Relaxed surfaces of CuAuAs2Te2 (Cc)

Miller indices refer to the conventional cell with roughly a = 11.3 Å, b = 4.4 Å, c = 12.0 Å, beta = 104.2°. A slab's termination, or an adsorbate's site, needn't be the most stable one. Unless it was free, the lattice is the bulk crystal's, which may come from another functional.

A (110) slab (12 As, 6 Au, 6 Cu and 12 Te atoms), relaxed in r2SCAN+rVV10 with the first 12 atoms held:
36
Lattice="6.0653 0 0 -2.7323 11.6724 0 0 0 25.1138" pbc="T T F"
Te 0.988 7.394 11.185
Cu 1.072 9.965 11.204
As 4.293 0.606 11.627
As 3.953 4.589 11.81
Au -1.527 7.031 12.201
Te 1.903 1.452 12.351
Cu 1.822 3.984 12.796
Te -1.599 9.654 12.869
As 2.327 6.302 13.177
As 1.956 10.278 13.439
Te -0.596 3.733 13.806
Au 5.236 1.038 13.929
Te 2.375 7.607 6.953
As 5.847 0.719 7.705
As -0.642 4.887 7.667
Cu 2.525 10.026 7.703
Te 3.495 1.75 8.194
Au -0.059 7.301 8.152
Cu 3.398 4.227 8.738
Te -0.032 9.932 8.831
As 3.755 6.58 8.97
Te 0.966 4.08 9.636
As -2.45 10.645 9.69
Au 0.806 1.414 9.887
Cu -0.677 9.576 15.273
As 2.603 0.206 15.422
Te -0.647 7.022 15.408
As 2.441 4.332 16.045
Te 0.319 1.152 16.394
Au 2.905 6.777 16.385
Cu 0.229 3.707 16.765
Te 2.809 9.389 16.876
As 0.771 5.972 17.388
As 0.347 10.156 17.355
Au 3.6 0.992 17.602
Te 3.998 3.557 18.046

A (110) slab (24 As, 12 Au, 12 Cu and 24 Te atoms), relaxed in r2SCAN+rVV10 with the first 28 atoms held:
72
Lattice="11.9879 0 0 2.7648 11.8114 0 0 0 26.4252" pbc="T T F"
Te 5.153 2.41 11.062
Te 6.535 8.316 11.062
Au 2.582 3.252 11.185
Au 3.964 9.158 11.185
Cu 10.84 0.978 12.515
Te 8.356 1.646 12.496
Cu 12.223 6.884 12.515
Te 9.739 7.552 12.496
As 2.377 5.881 12.939
As 3.759 11.787 12.939
As 6.333 5.305 13.121
As 7.715 11.21 13.121
Au 8.576 4.177 13.513
Au 9.958 10.083 13.513
Te 2.362 2.11 13.662
Te 3.745 8.015 13.662
Cu 4.846 1.611 14.107
Cu 6.229 7.517 14.107
Te 11.147 3.65 14.18
Te 12.529 9.556 14.18
As 6.988 0.591 14.488
As 8.371 6.497 14.488
As 10.944 0.047 14.751
As 12.326 5.953 14.751
Te 5.153 4.023 15.117
Te 6.535 9.928 15.117
Au 2.582 4.864 15.24
Au 3.964 10.77 15.24
Au 3.797 8.226 8.225
Te 8.22 0.206 8.272
Te 9.627 6.132 8.253
As 2.058 4.229 8.931
Cu 11.953 5.441 8.983
As 3.515 10.486 9.008
Cu 13.291 11.333 9.026
As 6.351 3.746 9.069
As 7.675 9.681 9.065
Te 2.441 0.596 9.505
Au 8.561 2.629 9.477
Au 9.9 8.559 9.469
Te 3.717 6.133 9.697
Te 11.111 2.015 10.125
Te 12.466 7.94 10.114
Cu 6.216 5.863 10.213
Cu 7.552 11.799 10.186
As 8.426 4.982 10.32
As 9.751 10.903 10.335
As 12.279 4.236 10.983
As 13.649 10.115 11.053
Cu 10.836 2.713 16.523
Cu 12.247 8.744 16.607
Te 8.361 3.352 16.711
Te 9.746 9.257 16.705
As 2.387 7.711 16.756
As 0.931 1.545 17.065
As 5.038 0.965 17.269
As 6.399 6.878 17.334
Te 2.397 3.674 17.715
Au 8.684 5.888 17.651
Te 3.837 9.713 17.73
Au 10.076 11.76 17.657
Te 11.263 5.376 18.032
Cu 6.326 9.17 18.04
Cu 4.914 3.23 18.056
Te 12.66 11.275 18.11
As 11.151 1.72 18.644
As 7.002 2.202 18.664
As 12.57 7.56 18.653
As 8.387 8.152 18.684
Au 2.89 6.449 18.864
Te 6.508 11.522 19.115
Te 5.304 5.509 19.314

A (111) slab (12 As, 6 Au, 6 Cu and 12 Te atoms), relaxed in r2SCAN+rVV10 with the first 14 atoms held:
36
Lattice="6.0653 0 0 -1.1624 12.7044 0 0 0 26.1378" pbc="T T F"
Au 0.043 7.111 10.865
Te 0.974 3.474 11.333
As 3.897 6.109 11.556
As 3.131 12.268 11.996
Te -0.029 9.384 12.335
Te 1.903 0.134 12.951
As 3.525 9.793 13.075
As 3.953 3.28 13.44
Te 0.988 6.137 13.743
Cu 1.822 2.392 14.181
Au 4.074 11.942 14.315
Au 4.539 5.468 14.591
Cu 1.072 8.567 14.581
Te 5.47 1.831 15.058
As 5.911 0.917 8.327
Te 1.177 10.471 8.495
Te 3.538 1.94 8.97
Cu 2.917 12.137 8.982
As -0.961 11.398 9.69
As 5.453 4.928 9.762
Te 2.528 7.683 9.903
Au 0.871 0.925 10.603
Cu 3.467 3.892 10.691
Cu 2.642 10.146 10.795
As 2.345 4.477 15.306
As 1.516 10.685 15.48
Te 4.444 7.755 16.017
As 1.992 8.315 16.748
Te -0.8 11.186 16.652
As 2.444 1.395 17.128
Cu 0.271 0.771 17.844
Te -0.242 4.615 17.812
Au 2.516 10.563 17.799
Au 3.463 3.535 18.053
Te 4.031 0.223 18.941
As 1.175 2.741 18.962

A (112) slab (16 As, 8 Au, 8 Cu and 16 Te atoms), relaxed in r2SCAN+rVV10 with the first 20 atoms held:
48
Lattice="6.0653 0 0 0.4074 14.8228 0 0 0 26.4427" pbc="T T F"
Te 5.843 3.477 10.957
Cu 2.036 11.067 10.987
As 2.937 6.353 11.354
Te 1.202 14.803 11.504
Te 5.684 10.305 11.695
As 3.332 3.687 11.776
Au 4.753 13.943 12.156
Te 0.547 6.665 12.422
As 2.541 12.799 12.574
Cu 0.879 2.122 12.926
Au 3.88 5.455 13.516
As 2.597 9.587 13.686
Te 4.273 0.951 14.15
Cu 0.466 8.541 14.18
As 1.367 3.827 14.547
Te 5.698 12.276 14.697
Te 4.114 7.778 14.888
As 1.762 1.161 14.969
Au 3.183 11.416 15.349
Te 5.043 4.139 15.615
As 5.442 14.779 7.382
Te 1.295 13.006 7.592
Te 1.362 5.914 7.73
Au 6.164 10.751 8.111
Te 2.299 2.577 8.18
As 4.608 8.846 8.21
As 5.019 6.405 8.471
Cu 3.645 13.545 8.476
Au 5.895 1.728 8.935
Te 2.216 9.158 9.292
As 3.673 0.791 9.576
Cu 2.368 4.646 9.763
Au 5.471 7.966 10.398
As 4.108 12.119 10.466
As 1.002 10.265 15.81
Cu 5.712 14.416 16.078
As 1.03 6.854 16.644
Au 2.354 2.908 16.706
Te 2.901 13.512 17.101
Cu 4.931 6.095 17.282
Cu 5.031 11.987 17.296
As 5.776 1.162 17.82
Te 2.592 5.251 18.106
Au 2.122 8.713 18.076
As 0.486 13.619 18.246
Te 4.433 9.84 18.604
Te 3.442 1.56 18.824
As 5.956 7.681 18.828

A (11-1) slab (12 As, 6 Au, 6 Cu and 12 Te atoms), relaxed in r2SCAN+rVV10 with the first 14 atoms held:
36
Lattice="6.0653 0 0 1.7633 12.0102 0 0 0 27.0779" pbc="T T F"
Te 1.903 2.68 11.466
Cu 5.568 11.329 11.454
Te 5.47 5.319 12.066
Te 5.484 8.903 12.304
Au 5.236 2.824 13.092
Te 2.896 11.599 13.126
Au 2.969 8.904 13.383
As 4.688 0.369 13.452
As 2.383 6.474 13.839
As 6.823 8.548 14.547
As 2.723 2.663 15.012
Cu 6.318 6.237 14.971
Cu 2.235 0.342 15.395
Te 6.399 3.704 15.407
As 5.322 0.002 7.904
Cu 7.429 9.727 7.967
Te 7.009 7.307 8.157
Te 4.541 10.617 9.157
Au 4.627 7.826 9.401
Au 0.616 1.353 9.587
As 3.927 5.432 9.905
As 1.972 10.868 9.965
As 2.32 7.462 10.417
As 4.292 1.636 11.077
Cu 1.861 5.213 11.153
Te 3.918 6.346 15.973
Te 3.913 9.981 16.373
Au 3.563 3.883 17.036
Te 5.563 0.594 17.09
As 3.08 1.412 17.374
Au 7.468 9.945 17.397
As 7.013 7.472 17.692
As 5.313 9.588 18.567
Cu 4.847 7.258 18.652
Te 4.166 4.895 19.468
Te 2.54 7.161 19.808
